Relaxed structures from a DFT study of interstitial F at the (011) twin boundary in MnP-type NiSi

They can include metastable forms and reference structures, such as a clean host or a free molecule. Learned potentials proposed many of the starting structures, and made any amorphous part.

A periodic cell (FNi80Si80), relaxed in r2SCAN with the first 24 atoms held:
161
Lattice="5.111 6.4961 0 -5.111 6.4961 0 0 0 28.746" pbc="T T T"
Ni 1.278 2.086 0
Ni -1.278 2.733 0
Ni -1.278 5.334 0
Ni 3.833 5.334 0
Ni -3.833 5.981 0
Ni 1.278 5.981 0
Ni 1.278 8.582 0
Ni -1.278 9.229 0
Si -0.401 0.762 0.951
Si 0.401 4.01 0.951
Si -0.401 7.258 0.951
Si 0.401 10.507 0.951
Si -2.846 5.54 1.96
Si 2.265 5.54 1.96
Si -2.265 8.788 1.96
Si 2.846 8.788 1.96
Si -0.291 2.292 26.787
Si 0.291 5.54 26.787
Si -0.291 8.788 26.787
Si 0.291 12.036 26.787
Si -2.956 4.011 27.796
Si 2.155 4.01 27.796
Si -2.155 7.258 27.796
Si 2.956 7.258 27.796
Ni -1.216 4.211 2.672
Ni -3.892 7.46 2.675
Ni 1.219 7.46 2.672
Ni -1.215 10.708 2.672
Ni 1.319 3.663 3.062
Ni -1.313 6.91 3.062
Ni 3.797 6.911 3.062
Ni 1.32 10.16 3.064
Si -0.343 2.344 3.823
Si 0.35 5.591 3.824
Si -0.342 8.839 3.824
Si 0.348 12.088 3.825
Si -2.177 3.985 4.773
Si 2.934 3.986 4.771
Si -2.918 7.231 4.771
Si 2.192 7.235 4.771
Ni 1.25 2.686 5.558
Ni -1.231 5.936 5.563
Ni 3.876 5.937 5.564
Ni 1.249 9.184 5.564
Ni -1.307 2.101 5.9
Ni -3.785 5.345 5.897
Ni 1.328 5.348 5.897
Ni -1.308 8.595 5.899
Si 0.377 0.799 6.664
Si -0.35 4.047 6.667
Si 0.377 7.296 6.669
Si -0.357 10.544 6.67
Si -2.179 5.667 7.634
Si 2.928 5.677 7.638
Si -2.902 8.925 7.629
Si 2.204 8.92 7.638
Ni 1.253 4.377 8.406
Ni -1.227 7.614 8.396
Ni 3.889 7.621 8.397
Ni 1.25 10.866 8.4
Ni -1.298 3.786 8.739
Ni -3.778 7.032 8.737
Ni -1.306 10.285 8.744
Ni 1.325 7.035 8.751
Si 0.394 2.492 9.517
Si -0.34 5.727 9.543
Si 0.366 8.981 9.528
Si -0.344 12.228 9.522
Si -2.904 4.093 10.477
Si 2.217 4.146 10.493
Si -2.197 7.361 10.471
Si 2.924 7.362 10.475
Ni -1.203 2.802 11.216
Ni -3.845 6.029 11.253
Ni 1.26 6.061 11.313
Ni -1.238 9.308 11.261
Ni 1.372 2.259 11.604
Ni -1.327 5.465 11.606
Ni 3.817 5.488 11.603
Ni 1.334 8.726 11.599
Si -0.239 0.926 12.297
Si -0.39 7.424 12.289
Si 0.317 4.153 12.392
Si 0.303 10.645 12.406
Si 2.997 8.944 13.302
Si 2.24 5.577 13.372
Si -2.934 5.687 13.379
Si -2.143 8.933 13.419
Ni 1.236 7.553 13.938
Ni -1.204 4.388 14.223
Ni 3.924 6.945 14.161
Ni -1.266 6.973 14.345
Ni 1.345 10.182 14.345
Ni 1.321 3.72 14.388
Ni -3.806 7.586 14.414
Ni -1.227 10.785 14.445
Si -0.378 2.478 15.263
Si 0.413 5.723 15.309
Si 0.427 12.123 15.302
Si -0.264 8.834 15.383
Si 2.379 8.209 15.725
F 3.065 6.713 16.101
Si -2.257 7.389 16.317
Si -2.95 4.146 16.428
Si 2.257 4.127 16.417
Ni 1.179 2.187 17.046
Ni -1.272 5.454 17.072
Ni 4.029 5.29 17.243
Ni -1.351 2.767 17.406
Ni 1.122 8.708 17.394
Ni 1.218 5.945 17.537
Ni -3.801 6.037 17.451
Ni -1.334 9.223 17.474
Si 0.292 4.049 18.215
Si -0.353 0.842 18.283
Si -0.436 7.28 18.265
Si 0.364 10.585 18.364
Si -2.215 5.692 19.198
Si 2.908 5.732 19.173
Si -2.943 8.942 19.163
Si 2.232 8.972 19.294
Ni -1.229 3.766 20.028
Ni -3.88 7.01 20.004
Ni 1.224 7.03 19.967
Ni -1.278 10.26 20.002
Ni 1.295 4.351 20.29
Ni -1.351 7.59 20.353
Ni 3.802 7.593 20.382
Ni 1.326 10.859 20.416
Si 0.373 2.41 21.108
Si -0.358 5.667 21.102
Si 0.331 8.9 21.113
Si -0.38 12.137 21.112
Si -2.185 4.037 22.107
Si 2.893 4.036 22.066
Si -2.933 7.281 22.085
Si 2.175 7.289 22.06
Ni 1.228 5.342 22.843
Ni -1.243 2.087 22.863
Ni -3.881 5.336 22.863
Ni -1.253 8.586 22.855
Ni 1.31 2.678 23.187
Ni -1.315 5.932 23.182
Ni 3.781 5.93 23.175
Ni 1.3 9.173 23.184
Si 0.366 0.724 23.976
Si -0.37 3.979 23.979
Si 0.366 7.228 23.974
Si -0.385 10.477 23.971
Si -2.901 5.59 24.926
Si 2.206 5.588 24.92
Si -2.216 8.838 24.927
Si 2.896 8.842 24.926
Ni 1.237 3.662 25.689
Ni -1.241 6.911 25.685
Ni 3.867 6.912 25.681
Ni 1.234 10.158 25.682
Ni -1.339 4.212 26.076
Ni -3.776 7.457 26.076
Ni 1.336 7.459 26.073
Ni -1.34 10.708 26.074

A periodic cell (FNi80Si80), relaxed in r2SCAN with the first 24 atoms held:
161
Lattice="5.111 6.4961 0 -5.111 6.4961 0 0 0 28.746" pbc="T T T"
Ni 1.278 2.086 0
Ni -1.278 2.733 0
Ni -1.278 5.334 0
Ni 3.833 5.334 0
Ni -3.833 5.981 0
Ni 1.278 5.981 0
Ni 1.278 8.582 0
Ni -1.278 9.229 0
Si -0.401 0.762 0.951
Si 0.401 4.01 0.951
Si -0.401 7.258 0.951
Si 0.401 10.507 0.951
Si -2.846 5.54 1.96
Si 2.265 5.54 1.96
Si -2.265 8.788 1.96
Si 2.846 8.788 1.96
Si -0.291 2.292 26.787
Si 0.291 5.54 26.787
Si -0.291 8.788 26.787
Si 0.291 12.036 26.787
Si -2.956 4.011 27.796
Si 2.155 4.01 27.796
Si -2.155 7.258 27.796
Si 2.956 7.258 27.796
Ni -1.22 4.209 2.671
Ni -3.895 7.46 2.671
Ni 1.215 7.46 2.674
Ni -1.219 10.707 2.675
Ni 1.315 3.663 3.062
Ni -1.319 6.909 3.058
Ni 3.789 6.91 3.065
Ni 1.311 10.159 3.066
Si -0.346 2.341 3.821
Si 0.339 5.59 3.82
Si -0.35 8.836 3.828
Si 0.339 12.089 3.821
Si -2.19 3.971 4.771
Si 2.923 3.978 4.773
Si -2.926 7.226 4.768
Si 2.171 7.227 4.776
Ni 1.241 2.683 5.565
Ni -1.245 5.924 5.56
Ni 3.855 5.924 5.563
Ni 1.226 9.177 5.572
Ni -1.325 2.086 5.884
Ni -3.799 5.334 5.884
Ni 1.302 5.337 5.892
Ni -1.328 8.588 5.905
Si 0.371 0.788 6.639
Si -0.379 4.031 6.662
Si 0.337 7.283 6.681
Si -0.381 10.535 6.687
Si 2.887 5.65 7.634
Si -2.183 5.656 7.638
Si -2.914 8.913 7.645
Si 2.176 8.887 7.635
Ni 3.882 7.609 8.331
Ni 1.204 4.34 8.395
Ni 1.247 10.839 8.364
Ni -1.26 7.598 8.457
Ni -1.324 3.76 8.743
Ni -3.784 7.013 8.719
Ni 1.278 7.01 8.745
Ni -1.332 10.277 8.78
Si -0.322 12.218 9.454
Si 0.34 2.442 9.551
Si -0.388 5.693 9.584
Si 0.353 8.978 9.573
Si 2.92 7.335 10.383
Si 2.119 4.029 10.484
Si -2.909 4.088 10.464
Si -2.264 7.295 10.531
Ni -1.338 9.191 11.21
Ni -1.245 2.786 11.297
Ni -3.907 6.013 11.342
Ni 1.222 5.973 11.272
Ni 3.678 5.457 11.352
Ni 1.474 8.535 11.502
Ni 1.284 2.203 11.678
Ni -1.376 5.433 11.701
Si -0.395 0.896 12.32
Si -0.298 7.373 12.329
Si 0.298 4.139 12.431
F 0.513 9.958 12.646
Si -0.179 11.452 13.022
Si 2.291 5.584 13.365
Si 2.981 8.872 13.445
Si -2.141 8.969 13.438
Si -2.934 5.724 13.484
Ni -1.251 4.335 14.331
Ni 1.33 7.534 14.308
Ni 1.29 3.722 14.402
Ni 3.901 6.932 14.403
Ni -1.234 6.967 14.358
Ni -3.759 7.634 14.522
Ni 1.368 10.192 14.586
Ni -1.319 10.799 14.811
Si 0.411 5.682 15.328
Si -0.378 2.437 15.368
Si -0.315 8.823 15.375
Si 0.441 12.191 15.445
Si 2.86 7.396 16.343
Si -2.238 7.399 16.355
Si -2.793 4.172 16.451
Si 2.165 4.174 16.459
Ni 1.229 2.215 17.141
Ni -1.183 5.505 17.145
Ni 3.89 5.476 17.149
Ni 1.262 8.734 17.143
Ni -1.295 9.308 17.433
Ni -1.288 2.779 17.494
Ni -3.758 6.048 17.531
Ni 1.318 6.058 17.487
Si -0.348 0.843 18.271
Si 0.359 4.111 18.276
Si -0.338 7.393 18.254
Si 0.369 10.607 18.271
Si -2.161 5.739 19.231
Si 2.922 5.732 19.219
Si -2.895 8.974 19.204
Si 2.212 8.979 19.225
Ni -1.222 3.783 20.01
Ni -3.853 7.033 20.009
Ni 1.249 7.036 20.003
Ni -1.23 10.282 19.996
Ni -1.302 7.623 20.342
Ni 3.806 7.617 20.348
Ni 1.333 10.868 20.35
Ni 1.329 4.365 20.351
Si 0.377 2.418 21.113
Si -0.346 5.676 21.118
Si 0.372 8.924 21.108
Si -0.351 12.167 21.109
Si -2.178 4.047 22.083
Si 2.932 4.046 22.078
Si -2.904 7.295 22.081
Si 2.199 7.296 22.078
Ni -1.229 2.096 22.85
Ni -3.862 5.349 22.847
Ni 1.249 5.346 22.848
Ni -1.227 8.595 22.851
Ni 1.325 2.687 23.185
Ni -1.305 5.934 23.19
Ni 3.805 5.935 23.182
Ni 1.321 9.185 23.182
Si 0.379 0.737 23.974
Si -0.362 3.982 23.976
Si 0.379 7.234 23.976
Si -0.363 10.483 23.976
Si -2.898 5.592 24.924
Si 2.215 5.591 24.923
Si -2.204 8.839 24.923
Si 2.905 8.84 24.922
Ni 1.243 3.662 25.686
Ni -1.236 6.911 25.686
Ni 3.875 6.911 25.683
Ni 1.242 10.159 25.685
Ni -1.336 4.212 26.072
Ni -3.772 7.46 26.075
Ni 1.341 7.46 26.075
Ni -1.336 10.708 26.074

A slab (FNi80Si80), relaxed in r2SCAN with the first 24 atoms held:
161
Lattice="5.111 6.4961 0 -5.111 6.4961 0 0 0 40.47" pbc="T T F"
Si -0.293 2.347 19.711
Si 0.298 5.595 19.711
Si -0.293 8.843 19.711
Si 0.298 12.091 19.711
Si -2.95 4.055 20.719
Si 2.161 4.055 20.719
Si -2.156 7.303 20.719
Si 2.955 7.303 20.719
Ni 1.278 2.13 21.662
Ni -1.276 2.772 21.68
Ni -1.273 5.379 21.662
Ni 3.838 5.378 21.662
Ni -3.829 6.02 21.68
Ni 1.282 6.02 21.68
Ni 1.278 8.627 21.662
Ni -1.276 9.268 21.68
Si -0.399 0.802 22.62
Si 0.404 4.05 22.62
Si -0.399 7.298 22.62
Si 0.404 10.546 22.62
Si -2.842 5.568 23.636
Si 2.269 5.568 23.636
Si -2.263 8.816 23.636
Si 2.848 8.816 23.636
F -1.771 2.477 4.905
Si -2.948 5.674 6.52
Si 2.159 5.691 6.515
Si -2.149 8.941 6.52
Si 2.937 8.976 6.453
Ni 1.285 3.748 7.291
Ni -1.278 6.989 7.286
Ni 3.824 6.981 7.321
Ni 1.285 10.248 7.303
Ni -1.341 4.382 7.549
Ni -3.763 7.625 7.5
Ni 1.371 7.633 7.454
Ni -1.341 10.871 7.532
Si -0.353 2.43 8.17
Si 0.366 5.709 8.221
Si -0.332 8.926 8.202
Si 0.355 12.189 8.226
Si -2.898 4.229 9.279
Si 2.22 4.209 9.272
Si 2.871 7.435 9.277
Si -2.227 7.454 9.259
Ni 1.23 2.272 10.023
Ni -1.224 5.529 10.029
Ni 3.879 5.521 10.042
Ni 1.231 8.774 10.014
Ni -1.312 2.85 10.291
Ni -1.306 9.343 10.34
Ni -3.806 6.104 10.362
Ni 1.305 6.086 10.377
Si -0.365 0.926 11.136
Si 0.345 4.147 11.131
Si -0.351 7.415 11.131
Si 0.358 10.653 11.137
Si -2.196 5.802 12.096
Si 2.916 5.802 12.107
Si -2.909 9.045 12.087
Si 2.208 9.037 12.082
Ni -1.243 3.852 12.88
Ni -3.872 7.105 12.883
Ni 1.239 7.101 12.894
Ni -1.238 10.35 12.886
Ni 1.312 4.438 13.207
Ni -1.315 7.692 13.208
Ni 3.794 7.684 13.226
Ni 1.321 10.932 13.214
Si 0.361 2.495 13.998
Si -0.364 5.745 13.999
Si 0.368 8.99 13.997
Si -0.358 12.236 14.001
Si -2.193 4.108 14.964
Si 2.915 4.109 14.964
Si -2.912 7.357 14.961
Si 2.195 7.358 14.972
Ni -1.236 2.163 15.744
Ni -3.87 5.412 15.738
Ni 1.239 5.411 15.739
Ni -1.237 8.661 15.737
Ni 1.316 2.746 16.083
Ni -1.313 5.992 16.085
Ni 3.799 5.993 16.086
Ni 1.316 9.243 16.085
Si 0.37 0.798 16.877
Si -0.365 4.046 16.878
Si 0.367 7.295 16.877
Si -0.364 10.543 16.877
Si -2.903 5.646 17.826
Si 2.207 5.647 17.826
Si -2.204 8.894 17.824
Si 2.907 8.895 17.828
Ni 1.242 3.716 18.601
Ni -1.238 6.964 18.601
Ni 3.873 6.964 18.601
Ni 1.242 10.212 18.601
Ni -1.334 4.27 18.98
Ni -3.773 7.517 18.977
Ni 1.338 7.517 18.979
Ni -1.333 10.766 18.977
Ni -1.215 4.238 24.355
Ni -3.89 7.486 24.355
Ni 1.221 7.486 24.355
Ni -1.215 10.734 24.356
Ni 1.318 3.692 24.743
Ni -1.312 6.94 24.743
Ni 3.799 6.94 24.743
Ni 1.318 10.188 24.743
Si -0.34 2.37 25.515
Si 0.346 5.619 25.516
Si -0.34 8.866 25.516
Si 0.346 12.115 25.516
Si -2.186 4.017 26.464
Si 2.925 4.017 26.465
Si -2.919 7.265 26.464
Si 2.192 7.265 26.464
Ni 1.244 2.714 27.267
Ni -1.238 5.962 27.267
Ni 3.873 5.962 27.267
Ni 1.244 9.21 27.267
Ni -1.315 2.131 27.596
Ni -3.79 5.379 27.596
Ni 1.321 5.379 27.596
Ni -1.315 8.627 27.596
Si 0.357 0.825 28.376
Si -0.351 4.074 28.377
Si 0.357 7.321 28.376
Si -0.351 10.57 28.377
Si -2.192 5.674 29.345
Si 2.919 5.674 29.345
Si -2.913 8.922 29.345
Si 2.198 8.922 29.345
Ni 1.251 4.364 30.131
Ni -1.246 7.613 30.132
Ni 3.865 7.612 30.131
Ni 1.252 10.861 30.131
Ni -1.32 3.784 30.439
Ni -3.785 7.032 30.439
Ni 1.326 7.032 30.439
Ni -1.32 10.28 30.439
Si 0.339 2.472 31.211
Si -0.334 5.72 31.21
Si 0.339 8.968 31.21
Si -0.333 12.216 31.21
Si -2.899 3.954 32.262
Si 2.212 3.954 32.262
Si -2.207 7.201 32.262
Si 2.904 7.202 32.262
Ni -1.206 2.642 32.954
Ni -3.9 5.89 32.954
Ni 1.211 5.89 32.954
Ni -1.206 9.138 32.953
Ni 1.278 2.007 33.19
Ni -1.273 5.255 33.19
Ni 3.838 5.255 33.19
Ni 1.278 8.504 33.19
Si -0.401 0.705 33.965
Si 0.406 3.953 33.965
Si -0.401 7.202 33.965
Si 0.406 10.449 33.966
